Relaxed point defects in Ag4HgGe2S7 (Cc)

Each is one defect in a periodic cell, named by the atoms that it adds and removes. Nearby atoms may have rearranged, and its site needn't be the most stable one. Unless it was free, the lattice is the bulk crystal's, which may come from another functional.

Hg in place of one S atom (Ag24Ge12Hg7S41, charge -3, atomic moments summing to 0.7 μB), loosely relaxed in r2SCAN:
84
Lattice="-0.5418 0 10.571 8.8105 -10.2268 0.0219 8.8105 10.2268 0.0219" pbc="T T T"
S 2.784 -2.292 0.228
S 11.63 1.071 0.26
S 11.561 -5.536 0.412
Ag 3.406 2.297 0.457
Ag 12.522 5.604 0.569
Ag 12.387 -1.343 0.718
S 6.778 -1.319 1.01
S 15.622 2.08 1.137
S 6.797 5.449 1.214
S 1.72 0.839 1.715
Hg 7.511 1.206 1.663
S 10.655 4.234 1.656
Hg 7.449 -5.706 1.888
S 10.432 -2.503 1.853
Hg 7.339 7.766 1.974
Ge 2.313 -1.246 2.085
Ge 11.168 2.14 2.091
S 5.279 2.327 2.144
Ge 11.043 -4.555 2.318
S 5.326 -4.452 2.476
S 14.146 -1.005 2.625
Ge 5.99 -2.328 2.801
Ge 14.803 1.098 2.946
Ge 5.999 4.377 3.123
S 9.499 1.17 3.234
S 9.494 8.003 3.292
S 9.43 -5.701 3.388
S 4.04 -1.33 3.627
S 12.913 2.197 3.687
Ag 10.225 5.554 3.672
S 12.834 -4.566 3.751
Ag 9.889 -8.328 3.91
Ag 9.53 -1.496 3.985
Ag 4.068 1.219 4.043
S 7.453 -8.805 4.56
S 7.191 -2.093 4.6
S 7.793 5.272 4.556
Ag 13.446 4.534 4.691
Ag 9.044 3.099 4.847
Ag 13.372 -2.292 4.851
Ag 8.469 9.443 5.241
Ag 8.456 -4.142 5.281
Hg 6.537 1.921 5.278
S 11.317 -1.096 5.711
S 2.707 2.37 5.751
S 11.55 5.765 5.79
Ag 12.276 1.235 5.992
Ag 12.491 -5.412 6.118
Ag 3.707 -2.093 6.154
S 6.507 -5.626 6.385
S 15.345 -2.164 6.412
S 10.351 -4.275 6.949
S 1.581 -0.893 6.88
S 10.314 2.544 6.949
Hg 7.152 5.351 6.948
Hg 7.293 -0.314 7.011
Hg 7.216 -7.969 7.165
Ge 2.124 1.146 7.496
Ge 10.854 4.603 7.515
Ge 10.835 -2.208 7.556
S 5.453 -2.489 7.892
S 13.96 0.943 7.874
Ge 5.702 2.238 8.007
S 5.118 4.536 8.115
Ge 5.675 -4.627 8.216
Ge 14.555 -1.194 8.219
S 9.266 -8.003 8.589
S 9.193 5.625 8.582
Ag 9.337 1.172 8.821
S 9.33 -1.368 8.872
Ag 9.373 8.265 8.914
Ag 9.474 -5.231 9.017
S 12.681 -2.218 9.008
S 3.771 1.101 9.039
S 12.632 4.444 9.007
Ag 4.364 -1.317 9.843
S 7.195 2.063 9.815
S 7.124 -5.115 9.851
S 7.127 8.781 9.909
Ag 13.207 2.096 10.054
Ag 13.151 -4.47 10.244
Ag 8.28 -9.513 10.418
Ag 8.106 -2.862 10.537
Ag 8.215 4.226 10.518

Hg in place of one Ag atom (Ag23Ge12Hg7S42, charge +1), loosely relaxed in r2SCAN:
84
Lattice="-0.5418 0 10.571 8.8105 -10.2268 0.0219 8.8105 10.2268 0.0219" pbc="T T T"
S 11.665 -5.731 0.33
S 2.846 -2.295 0.299
S 11.68 1.089 0.325
Ag 3.763 2.136 0.596
Ag 12.525 5.536 0.636
Ag 12.522 -1.301 0.65
S 6.815 -1.266 1.071
S 15.647 2.151 1.089
S 6.814 5.532 1.06
S 1.791 0.847 1.638
S 10.584 -2.565 1.679
S 10.597 4.264 1.675
Hg 7.4 -5.65 1.84
Hg 7.465 1.125 1.88
Hg 7.434 7.913 1.852
Ge 11.131 -4.634 2.14
Ge 2.324 -1.264 2.147
Ge 11.127 2.184 2.134
S 5.379 2.439 2.542
S 5.35 -4.355 2.558
S 14.192 -0.972 2.567
Ge 5.99 -2.242 2.891
Ge 14.781 1.151 2.872
Ge 5.989 4.56 2.887
S 9.464 -5.648 3.298
S 9.516 1.145 3.307
S 9.487 7.973 3.311
Hg 9.729 -8.357 3.749
S 12.912 -4.563 3.65
S 4.096 -1.149 3.652
S 12.929 2.259 3.654
Ag 9.751 -1.522 3.77
Ag 9.745 5.281 3.77
S 7.382 -8.812 4.584
S 7.406 -1.954 4.564
S 7.404 4.852 4.561
Ag 4.627 -5.652 4.722
Ag 13.431 -2.234 4.738
Ag 4.672 1.161 4.709
Ag 8.5 -4.121 5.21
Ag 8.535 2.682 5.165
Ag 8.474 9.434 5.204
S 11.397 -1.082 5.615
S 2.605 2.322 5.585
S 11.394 5.723 5.613
Ag 12.281 -5.479 5.923
Ag 3.465 -2.136 5.914
Ag 12.259 1.305 5.918
S 6.536 -5.559 6.366
S 15.329 -2.174 6.386
S 6.556 1.259 6.355
S 1.509 -0.857 6.917
S 10.324 -4.261 6.955
S 10.322 2.552 6.964
Hg 7.195 -1.135 7.17
Hg 7.183 5.659 7.166
Hg 7.151 -7.89 7.275
Ge 10.858 -2.181 7.427
Ge 2.039 1.203 7.42
Ge 10.851 4.629 7.429
S 5.112 -2.441 7.833
S 13.922 0.958 7.84
S 5.096 4.358 7.826
Ge 5.699 -4.563 8.182
Ge 14.518 -1.169 8.202
Ge 5.723 2.243 8.168
S 9.267 -7.947 8.605
S 9.242 -1.148 8.598
S 9.233 5.67 8.594
S 3.831 1.137 8.913
S 12.638 -2.259 8.953
S 12.637 4.562 8.953
Ag 9.468 8.328 9.03
Ag 9.491 -5.259 9.058
Ag 9.478 1.525 9.058
S 7.144 -4.863 9.837
S 7.131 1.956 9.848
S 7.141 8.785 9.848
Ag 4.374 -1.192 10.004
Ag 13.179 2.229 10.008
Ag 4.363 5.639 9.993
Ag 8.224 -9.479 10.422
Ag 8.25 -2.68 10.45
Ag 8.261 4.127 10.45

Hg in place of one Ge atom (Ag24Ge11Hg7S42, charge -2), loosely relaxed in r2SCAN:
84
Lattice="-0.5418 0 10.571 8.8105 -10.2268 0.0219 8.8105 10.2268 0.0219" pbc="T T T"
S 11.667 -5.725 0.325
S 2.757 -2.377 0.308
S 11.776 1.096 0.377
Ag 3.743 2.125 0.648
Ag 12.54 5.499 0.593
Ag 12.5 -1.33 0.722
S 6.737 -1.238 1.053
S 15.637 2.129 1.097
S 6.821 5.511 1.067
Hg 7.658 1.329 1.616
S 10.53 -2.554 1.703
S 1.78 0.81 1.694
S 10.639 4.258 1.74
Hg 7.477 -5.7 1.908
Hg 7.412 7.876 1.886
Ge 11.117 -4.626 2.128
Ge 2.284 -1.279 2.136
Ge 11.156 2.168 2.176
S 5.375 -4.426 2.473
S 14.199 -0.967 2.625
S 5.424 2.414 2.551
Ge 5.981 -2.289 2.828
Ge 14.806 1.161 2.919
Ge 5.984 4.522 2.897
S 9.549 -5.74 3.292
S 9.517 1.153 3.311
S 9.455 7.947 3.331
S 12.916 -4.513 3.595
S 4.054 -1.28 3.642
S 12.941 2.249 3.701
Ag 9.619 -1.501 3.79
Ag 9.663 5.241 3.814
Ag 9.909 -8.431 3.884
S 7.46 -8.702 4.52
S 7.324 -2.138 4.553
S 7.321 4.912 4.609
Ag 4.651 -5.606 4.667
Ag 4.527 1.045 4.652
Ag 13.437 -2.256 4.824
Ag 8.524 -4.24 5.134
Ag 8.505 2.744 5.15
Ag 8.478 9.544 5.15
S 11.334 -1.133 5.621
S 11.415 5.74 5.587
S 2.648 2.333 5.722
Ag 12.224 -5.399 5.827
Ag 12.224 1.233 5.929
Ag 3.502 -2.117 6.039
S 6.656 1.152 5.967
S 6.53 -5.584 6.344
S 15.37 -2.096 6.4
S 1.475 -0.854 6.885
S 10.321 2.567 6.94
S 10.259 -4.272 6.976
Hg 7.17 -7.999 7.115
Hg 7.302 -0.856 7.174
Ge 10.894 4.633 7.393
Ge 10.824 -2.207 7.465
Ge 2.071 1.174 7.521
Hg 7.177 5.657 7.471
S 5.246 -2.41 7.849
Hg 5.689 2.428 7.84
S 4.957 4.765 7.765
S 13.89 0.986 7.851
Ge 5.753 -4.542 8.151
Ge 14.504 -1.134 8.185
S 9.165 -8.004 8.586
S 9.341 5.713 8.612
S 9.246 -1.208 8.693
S 12.669 4.58 8.908
Ag 9.475 -5.367 9.047
S 12.607 -2.174 8.97
S 3.718 1.059 9.003
Ag 9.604 1.47 9.039
Ag 9.439 8.411 9.019
S 7.14 -4.908 9.837
S 7.301 1.951 9.816
S 7.093 8.796 9.864
Ag 4.274 -1.243 9.978
Ag 13.208 2.306 10.007
Ag 13.164 -4.553 10.062
Ag 8.338 4.114 10.45
Ag 8.282 -9.515 10.475
Ag 8.111 -2.68 10.538

Hg in place of one Ge atom (Ag24Ge11Hg7S42, charge -1, atomic moments summing to 0.8 μB), loosely relaxed in r2SCAN:
84
Lattice="-0.5418 0 10.571 8.8105 -10.2268 0.0219 8.8105 10.2268 0.0219" pbc="T T T"
S 11.678 -5.706 0.313
S 2.774 -2.368 0.305
S 11.737 1.095 0.353
Ag 12.547 5.528 0.614
Ag 12.518 -1.305 0.695
Ag 3.682 2.145 0.652
S 6.756 -1.224 1.058
S 15.639 2.123 1.084
S 6.793 5.544 1.06
S 10.56 -2.554 1.686
S 1.755 0.807 1.698
Hg 7.568 1.241 1.754
S 10.667 4.28 1.755
Hg 7.472 -5.715 1.882
Hg 7.439 7.906 1.875
Ge 11.124 -4.631 2.13
Ge 2.296 -1.277 2.136
Ge 11.159 2.179 2.162
S 5.387 -4.407 2.493
S 5.393 2.435 2.527
S 14.2 -0.969 2.596
Ge 5.983 -2.276 2.844
Ge 14.813 1.155 2.911
Ge 5.972 4.546 2.887
S 9.538 -5.73 3.283
S 9.54 1.153 3.32
S 9.479 7.925 3.322
S 12.897 -4.546 3.635
S 4.069 -1.251 3.656
S 12.945 2.247 3.682
Ag 9.669 -1.487 3.756
Ag 9.676 5.219 3.832
Ag 9.896 -8.416 3.874
S 7.452 -8.721 4.525
S 7.385 -2.119 4.531
Ag 4.565 1.09 4.629
S 7.332 4.886 4.584
Ag 4.659 -5.623 4.672
Ag 13.441 -2.251 4.775
Ag 8.54 -4.246 5.139
Ag 8.54 2.734 5.14
Ag 8.507 9.54 5.121
S 11.36 -1.121 5.6
S 11.415 5.709 5.596
S 2.643 2.316 5.703
Ag 12.216 -5.444 5.91
Ag 12.246 1.248 5.919
Ag 3.468 -2.154 6
S 6.663 1.166 5.971
S 6.535 -5.568 6.353
S 15.369 -2.089 6.376
S 1.467 -0.869 6.875
S 10.268 -4.257 6.986
S 10.335 2.552 6.958
Hg 7.158 -7.983 7.119
Hg 7.201 -0.958 7.068
Hg 7.126 5.732 7.349
Ge 10.822 -2.178 7.44
Ge 10.872 4.633 7.42
Ge 2.056 1.163 7.508
S 5.19 -2.429 7.843
S 4.992 4.67 7.796
S 13.884 0.983 7.857
Hg 5.787 2.282 8.037
Ge 5.737 -4.556 8.166
Ge 14.507 -1.134 8.178
S 9.166 -7.998 8.579
S 9.193 -1.179 8.621
S 9.285 5.702 8.591
S 12.658 4.568 8.936
S 12.604 -2.185 8.953
S 3.682 1.039 9.037
Ag 9.548 1.427 9.018
Ag 9.464 8.373 9.005
Ag 9.457 -5.367 9.05
S 7.11 8.773 9.835
S 7.143 -4.842 9.853
Ag 13.156 -4.5 10.016
Ag 4.3 -1.254 9.99
S 7.388 2.036 9.996
Ag 13.196 2.287 10.019
Ag 8.269 -9.529 10.468
Ag 8.153 -2.634 10.529
Ag 8.334 4.242 10.535

Ge in place of one S atom (Ag24Ge13Hg6S41, charge -2), loosely relaxed in r2SCAN:
84
Lattice="-0.5418 0 10.571 8.8105 -10.2268 0.0219 8.8105 10.2268 0.0219" pbc="T T T"
S 11.672 1.09 0.325
S 11.618 -5.676 0.382
S 2.774 -2.363 0.39
Ag 12.483 -1.311 0.647
Ag 12.611 5.539 0.597
Ag 3.773 2.246 0.694
S 6.836 -1.336 1.117
S 15.609 2.129 1.061
S 6.742 5.586 1.076
Hg 7.399 1.24 1.444
S 1.757 0.868 1.7
S 10.656 4.296 1.687
Hg 7.468 -5.688 1.801
S 10.549 -2.49 1.76
Hg 7.486 7.969 1.816
Ge 11.058 2.181 2.122
Ge 11.1 -4.572 2.189
Ge 2.301 -1.195 2.179
S 5.39 -4.391 2.544
S 14.185 -0.98 2.542
S 5.432 2.464 2.661
Ge 5.977 -2.261 2.929
Ge 14.742 1.151 2.862
Ge 5.976 4.593 2.926
S 9.355 1.21 3.191
S 9.471 -5.662 3.301
S 9.458 7.999 3.339
S 12.858 2.226 3.63
S 12.892 -4.544 3.71
S 4.103 -1.142 3.681
Ag 9.683 -8.389 3.815
Ag 9.617 -1.391 3.804
Ag 9.776 5.347 3.756
S 7.31 -8.718 4.522
S 7.425 4.989 4.547
S 7.354 -2.06 4.642
Ag 13.438 -2.215 4.731
Ag 13.46 4.526 4.696
Ag 4.688 1.22 4.876
Ag 8.525 2.779 5.083
Ag 8.51 -4.217 5.207
Ag 8.407 9.575 5.158
S 11.358 -1.113 5.613
S 2.538 2.271 5.574
S 11.472 5.76 5.587
Ag 12.245 1.258 5.895
Ag 12.303 -5.657 5.982
Ag 3.398 -2.027 6.035
S 6.549 -5.665 6.323
S 15.319 -2.145 6.391
S 6.692 1.399 6.364
S 10.353 -4.299 6.947
S 1.384 -0.807 6.864
S 10.341 2.6 6.871
Hg 7.167 -8.09 7.189
Hg 7.035 -0.95 7.154
Hg 7.224 5.68 7.238
Ge 10.823 -2.214 7.433
Ge 10.914 4.656 7.387
Ge 2.191 1.188 7.495
S 13.846 0.908 7.847
S 5.196 4.395 7.81
S 5.14 -2.504 7.86
Ge 5.762 -4.624 8.114
Ge 14.482 -1.196 8.21
Ge 5.639 2.186 8.263
S 9.193 -8.016 8.548
S 9.183 -1.215 8.578
S 9.344 5.748 8.556
Ag 9.616 1.377 8.885
S 12.676 4.535 8.924
Ag 9.514 -5.476 8.967
S 12.607 -2.292 8.967
Ag 9.563 8.413 9.036
Ge 3.843 0.964 9.249
S 7.186 -4.899 9.801
S 7.384 2.172 9.762
S 7.155 8.776 9.823
Ag 4.342 5.492 9.925
Ag 4.363 -1.335 10.016
Ag 13.171 2.222 9.99
Ag 8.313 -9.502 10.442
Ag 8.285 -2.73 10.471
Ag 8.301 4.386 10.493

Ge in place of one S atom (Ag24Ge13Hg6S41, charge -1, atomic moments summing to 0.6 μB), loosely relaxed in r2SCAN:
84
Lattice="-0.5418 0 10.571 8.8105 -10.2268 0.0219 8.8105 10.2268 0.0219" pbc="T T T"
S 11.668 -5.73 0.331
S 2.791 -2.349 0.332
S 11.677 1.091 0.319
Ag 12.518 -1.302 0.624
Ag 12.591 5.538 0.618
Ag 3.701 2.179 0.869
S 6.851 -1.303 1.101
S 15.61 2.136 1.059
S 6.777 5.574 1.072
Hg 7.461 1.217 1.616
S 10.594 -2.55 1.699
S 1.701 0.828 1.669
S 10.643 4.29 1.683
Hg 7.454 -5.689 1.831
Hg 7.454 7.966 1.862
Ge 11.126 -4.63 2.149
Ge 2.3 -1.228 2.147
Ge 11.099 2.188 2.12
S 5.39 -4.362 2.54
S 14.174 -0.961 2.549
S 5.452 2.455 2.668
Ge 5.984 -2.238 2.918
Ge 14.761 1.166 2.875
Ge 5.994 4.598 2.918
S 9.436 1.18 3.235
S 9.496 -5.686 3.28
S 9.483 7.963 3.325
S 12.882 2.247 3.637
S 12.896 -4.569 3.685
Ag 9.675 -1.457 3.749
S 4.097 -1.126 3.651
Ag 9.717 -8.379 3.794
Ag 9.781 5.297 3.777
S 7.346 -8.735 4.529
S 7.398 -2.043 4.607
S 7.423 4.944 4.565
Ag 13.425 -2.239 4.724
Ag 13.451 4.552 4.697
Ag 4.642 1.219 4.869
Ag 8.553 2.754 5.104
Ag 8.448 9.552 5.135
Ag 8.527 -4.226 5.187
S 11.364 -1.114 5.598
S 2.524 2.291 5.59
S 11.45 5.754 5.601
Ag 12.246 1.265 5.888
Ag 12.309 -5.62 5.956
Ag 3.417 -2.058 5.952
S 6.526 -5.58 6.341
S 15.326 -2.14 6.371
S 6.638 1.347 6.371
S 10.349 -4.301 6.949
S 1.422 -0.841 6.861
S 10.348 2.593 6.907
Hg 7.133 -1.02 7.125
Hg 7.148 -8.013 7.153
Hg 7.199 5.707 7.223
Ge 10.83 -2.215 7.416
Ge 10.888 4.659 7.407
Ge 2.104 1.19 7.482
S 5.122 -2.444 7.844
S 13.861 0.936 7.837
S 5.177 4.372 7.814
Ge 5.733 -4.574 8.154
Ge 14.49 -1.174 8.188
Ge 5.67 2.19 8.259
S 9.159 -7.984 8.555
S 9.208 -1.189 8.575
S 9.301 5.727 8.572
S 12.616 -2.276 8.939
Ag 9.568 1.432 8.942
S 12.662 4.563 8.938
Ag 9.482 -5.396 9.003
Ag 9.5 8.415 9.015
Ge 3.786 1.031 9.262
S 7.16 -4.847 9.827
S 7.333 2.105 9.813
S 7.12 8.751 9.825
Ag 4.37 5.576 9.939
Ag 4.381 -1.342 10.045
Ag 13.168 2.235 9.992
Ag 8.241 -9.512 10.4
Ag 8.271 -2.687 10.467
Ag 8.285 4.311 10.496

Ge in place of one Ag atom (Ag23Ge13Hg6S42, charge +3), relaxed in r2SCAN:
84
Lattice="-0.5418 0 10.571 8.8105 -10.2268 0.0219 8.8105 10.2268 0.0219" pbc="T T T"
S 11.699 -5.764 0.317
S 11.742 1.02 0.349
S 2.715 -1.878 0.354
Ag 3.872 2.135 0.451
Ag 12.362 5.957 0.647
Ag 12.464 -1.36 0.913
S 15.621 2.147 0.959
S 6.828 5.494 1.014
S 6.841 -1.239 1.156
Hg 6.556 -5.636 1.392
S 10.661 4.275 1.623
Hg 7.543 7.832 1.719
S 10.516 -2.704 1.805
S 1.734 1.083 1.949
Hg 7.575 1.185 1.925
Ge 11.217 2.205 2.102
Ge 11.2 -4.747 2.17
Ge 2.284 -1.148 2.368
S 5.42 2.434 2.459
S 5.125 -4.233 2.741
S 14.344 -0.98 2.651
Ge 14.867 1.154 2.786
Ge 6.03 4.547 2.869
Ge 5.982 -2.172 2.968
S 9.369 -5.819 3.19
S 9.614 1.191 3.33
S 9.445 7.996 3.384
S 13.061 2.286 3.614
Ge 9.676 -7.991 3.732
S 12.947 -4.614 3.672
Ag 9.804 5.24 3.731
Ag 9.775 -1.426 3.828
S 4.104 -1.061 3.789
S 7.667 -8.754 4.482
S 7.453 4.863 4.531
S 7.475 -2.103 4.599
Ag 13.413 -2.279 4.74
Ag 4.669 1.362 4.652
Ag 13.369 4.455 4.933
Ag 8.469 -4.337 5.22
Ag 8.573 2.693 5.218
Ag 8.287 9.347 5.305
S 2.426 2.297 5.425
S 11.447 -1.043 5.652
S 11.354 5.731 5.656
Ag 12.209 1.401 5.826
Ag 12.295 -5.526 5.946
Ag 3.491 -2.189 6.011
S 6.535 1.299 6.29
S 6.513 -5.639 6.447
S 15.272 -2.236 6.455
S 10.345 -4.243 6.93
S 1.457 -0.906 6.892
Hg 7.234 -1.091 7.048
S 10.347 2.563 7.031
Hg 7.186 5.561 7.148
Ge 10.873 -2.159 7.443
Ge 1.968 1.133 7.387
Hg 7.156 -7.947 7.5
Ge 10.841 4.652 7.487
S 13.927 0.935 7.727
S 5.069 4.327 7.829
S 5.16 -2.404 7.878
Ge 5.727 2.22 8.145
Ge 5.688 -4.539 8.203
Ge 14.498 -1.181 8.259
S 9.36 -7.865 8.605
S 9.21 -1.166 8.585
S 9.176 5.617 8.656
S 3.824 1.07 8.797
Ag 9.387 8.159 8.932
Ag 9.556 -5.122 9.085
S 12.603 -2.194 9.052
Ag 9.514 1.456 9.092
S 12.597 4.684 9.06
S 7.179 -4.816 9.839
S 7.123 1.849 9.815
Ag 13.074 2.233 9.786
S 15.993 -1.26 9.906
Ag 13.172 -4.528 9.986
Ag 4.441 -1.292 10.078
Ag 8.366 -9.321 10.456
Ag 8.261 -2.597 10.494
Ag 8.255 3.982 10.505

Ge in place of one Ag atom (Ag23Ge13Hg6S42, charge +1), relaxed in r2SCAN:
84
Lattice="-0.5418 0 10.571 8.8105 -10.2268 0.0219 8.8105 10.2268 0.0219" pbc="T T T"
S 2.859 -2.229 0.27
S 11.651 1.108 0.317
S 11.696 -5.919 0.503
Ag 12.545 -1.254 0.64
Ag 12.505 5.591 0.637
Ge 3.866 2.086 0.795
S 6.815 -1.263 1.066
S 15.63 2.139 1.086
S 6.762 5.553 1.082
S 10.63 -2.624 1.608
S 10.578 4.286 1.65
S 1.83 0.975 1.703
Hg 7.408 -5.673 1.829
Hg 7.438 1.133 1.826
Hg 7.44 7.978 1.798
Ge 2.357 -1.181 2.114
Ge 11.109 2.207 2.127
Ge 11.107 -4.653 2.268
S 5.356 -4.36 2.547
S 14.179 -0.963 2.566
S 5.391 2.522 2.758
Ge 6.002 -2.257 2.892
Ge 14.764 1.164 2.895
Ge 5.987 4.681 2.968
S 9.502 8.04 3.238
S 9.427 -5.639 3.349
S 9.471 1.178 3.284
S 4.117 -1.153 3.641
S 12.884 2.259 3.649
S 12.893 -4.509 3.745
Ag 9.783 -1.501 3.671
Ag 9.79 5.345 3.743
Ag 9.621 -8.273 3.792
S 7.448 -1.954 4.535
S 16.144 1.437 4.599
S 7.456 4.958 4.585
Ag 13.446 4.564 4.735
Ag 13.442 -2.125 4.768
Ag 4.653 1.049 4.841
Ag 8.562 2.754 5.144
Ag 8.437 9.488 5.13
Ag 8.484 -4.128 5.269
S 2.592 2.292 5.491
S 11.343 -1.096 5.626
S 11.411 5.726 5.619
Ag 3.471 -2.13 5.925
Ag 12.241 1.284 5.919
Ag 12.203 -5.557 5.961
S 6.649 1.268 6.319
S 6.537 -5.59 6.363
S 15.333 -2.16 6.413
S 1.457 -0.905 6.839
S 10.308 -4.275 7.026
S 10.32 2.565 6.971
Hg 7.218 -1.153 7.145
Hg 7.138 -7.972 7.204
Hg 7.179 5.681 7.199
Ge 2.043 1.16 7.274
Ge 10.862 4.637 7.436
Ge 10.851 -2.19 7.458
S 5.149 -2.47 7.816
S 5.097 4.332 7.799
S 13.885 0.938 7.861
Ge 5.714 2.208 8.104
Ge 5.728 -4.594 8.181
Ge 14.51 -1.174 8.228
S 9.277 -8.005 8.515
S 9.239 -1.14 8.62
S 3.875 0.972 8.647
S 9.24 5.671 8.609
S 12.643 -2.3 8.979
S 12.645 4.574 8.968
Ag 9.477 8.333 8.987
Ag 9.555 -5.435 9.089
Ag 9.44 1.544 9.057
S 7.187 -4.881 9.836
S 7.079 1.959 9.841
S 7.176 8.838 9.853
Ag 4.415 -1.205 9.974
Ag 13.172 2.234 10.019
Ag 4.323 5.517 9.967
Ag 8.297 -9.419 10.435
Ag 8.245 -2.69 10.437
Ag 8.229 4.116 10.449

Ge in place of one Ag atom (Ag23Ge13Hg6S42, charge +2, atomic moments summing to 0.7 μB), loosely relaxed in r2SCAN:
84
Lattice="-0.5418 0 10.571 8.8105 -10.2268 0.0219 8.8105 10.2268 0.0219" pbc="T T T"
S 11.707 -5.733 0.317
S 2.766 -2.123 0.35
S 11.679 1.043 0.353
Ag 3.795 2.134 0.548
Ag 12.454 -1.357 0.747
Ag 12.451 5.714 0.692
S 15.6 2.075 0.992
S 6.829 -1.261 1.123
S 6.805 5.527 1.061
Hg 6.961 -5.715 1.596
S 1.779 0.975 1.744
S 10.592 4.275 1.664
S 10.524 -2.639 1.771
Hg 7.486 7.869 1.824
Hg 7.494 1.163 1.852
Ge 11.183 -4.686 2.149
Ge 11.126 2.195 2.125
Ge 2.301 -1.179 2.26
S 5.399 2.442 2.522
S 14.23 -1.005 2.59
S 5.257 -4.306 2.675
Ge 14.773 1.125 2.827
Ge 5.988 -2.207 2.943
Ge 6.001 4.555 2.897
S 9.365 -5.758 3.16
S 9.513 1.175 3.315
S 9.456 8.038 3.38
S 12.956 2.274 3.618
Ge 9.701 -8.081 3.744
S 12.92 -4.598 3.683
S 4.107 -1.082 3.722
Ag 9.748 -1.446 3.813
Ag 9.772 5.318 3.751
S 7.468 -8.737 4.487
S 7.444 -2.063 4.602
S 7.432 4.867 4.552
Ag 13.441 -2.261 4.748
Ag 4.64 1.303 4.709
Ag 13.411 4.472 4.88
Ag 8.503 -4.291 5.169
Ag 8.536 2.692 5.206
Ag 8.387 9.509 5.276
S 11.433 -1.056 5.622
S 2.537 2.385 5.593
S 11.391 5.731 5.634
Ag 12.23 1.354 5.877
Ag 12.339 -5.459 5.994
Ag 3.464 -2.151 5.962
S 6.525 1.29 6.341
S 6.534 -5.631 6.43
S 15.321 -2.172 6.412
S 10.338 -4.231 6.93
S 1.488 -0.85 6.898
S 10.332 2.579 6.991
Hg 7.207 -1.099 7.107
Hg 7.185 5.639 7.125
Ge 10.862 -2.148 7.422
Ge 2.038 1.186 7.439
Hg 7.177 -7.945 7.455
Ge 10.845 4.66 7.461
S 13.918 0.948 7.779
S 5.142 -2.434 7.855
S 5.114 4.361 7.872
Ge 5.69 -4.563 8.203
Ge 14.514 -1.171 8.226
Ge 5.727 2.239 8.186
S 9.224 -1.142 8.584
S 9.197 5.668 8.611
S 9.343 -7.902 8.655
S 3.852 1.091 8.894
S 12.617 -2.213 8.985
S 12.607 4.635 9.034
Ag 9.437 8.259 8.961
Ag 9.549 -5.157 9.071
Ag 9.515 1.488 9.056
S 7.185 -4.817 9.838
S 7.162 1.932 9.837
Ag 13.08 2.219 9.888
S 7.152 8.834 9.868
Ag 13.179 -4.511 10.015
Ag 4.411 -1.293 10.043
Ag 8.312 -9.464 10.425
Ag 8.275 -2.618 10.47
Ag 8.241 4.112 10.477

Ge in place of one Hg atom (Ag24Ge13Hg5S42, charge +2), relaxed in r2SCAN:
84
Lattice="-0.5418 0 10.571 8.8105 -10.2268 0.0219 8.8105 10.2268 0.0219" pbc="T T T"
S 11.658 -5.755 0.34
S 2.894 -2.284 0.314
S 11.671 1.065 0.3
Ag 12.54 -1.336 0.617
Ag 12.533 5.549 0.613
Ag 3.728 2.117 0.725
S 6.811 5.578 1.025
S 6.81 -1.026 1.136
S 15.58 2.145 1.097
Ge 7.335 1.172 1.535
S 10.602 -2.568 1.689
S 1.754 0.874 1.675
S 10.593 4.318 1.689
Hg 7.465 8.068 1.803
Hg 7.452 -5.727 1.893
Ge 11.113 2.234 2.039
Ge 2.289 -1.205 2.119
Ge 11.107 -4.66 2.151
S 5.419 -4.254 2.489
S 5.589 2.3 2.48
S 14.156 -0.983 2.556
Ge 6.057 4.6 2.846
Ge 14.735 1.145 2.904
Ge 5.944 -2.158 3.009
S 9.157 1.192 2.951
S 9.486 -5.662 3.335
S 9.474 7.967 3.275
S 12.916 -4.723 3.665
Ag 9.706 -1.442 3.724
S 4.054 -1.111 3.695
S 12.798 2.216 3.655
Ag 9.726 -8.327 3.804
Ag 9.715 5.332 3.792
S 7.357 -8.769 4.54
S 7.427 -1.952 4.616
Ag 13.43 4.574 4.629
S 7.398 4.794 4.57
Ag 13.417 -2.36 4.678
Ag 4.728 1.124 4.821
Ag 8.54 2.606 5.052
Ag 8.49 9.51 5.143
Ag 8.486 -4.182 5.233
S 11.401 -1.128 5.533
S 2.648 2.292 5.576
S 11.405 5.722 5.595
Ag 3.4 -2.122 5.947
Ag 12.257 -5.541 6.032
Ag 12.211 1.241 5.957
S 6.484 -5.544 6.336
S 15.321 -2.141 6.334
S 6.6 1.258 6.517
S 1.466 -0.847 6.929
S 10.261 2.55 6.896
S 10.314 -4.274 6.989
Hg 7.152 -7.936 7.131
Hg 7.148 -1.244 7.214
Hg 7.169 5.773 7.162
Ge 10.856 -2.186 7.377
Ge 2.009 1.224 7.381
Ge 10.844 4.621 7.397
S 13.909 0.959 7.826
S 5.052 -2.456 7.856
S 5.143 4.364 7.93
Ge 5.677 -4.583 8.175
Ge 14.516 -1.157 8.173
Ge 5.617 2.231 8.237
S 9.249 -1.126 8.542
S 9.211 -7.948 8.551
S 9.224 5.637 8.585
S 12.629 -2.243 8.91
S 12.608 4.533 8.939
S 3.779 1.153 8.989
Ag 9.544 1.508 8.999
Ag 9.513 8.295 9.047
Ag 9.425 -5.317 9.081
S 7.163 8.797 9.803
S 7.09 -4.79 9.872
Ag 13.105 -4.517 10.048
Ag 4.397 -1.156 10.012
S 7.229 1.922 9.992
Ag 13.183 2.204 9.983
Ag 8.251 -9.461 10.443
Ag 8.406 -2.736 10.369
Ag 8.258 4.194 10.484
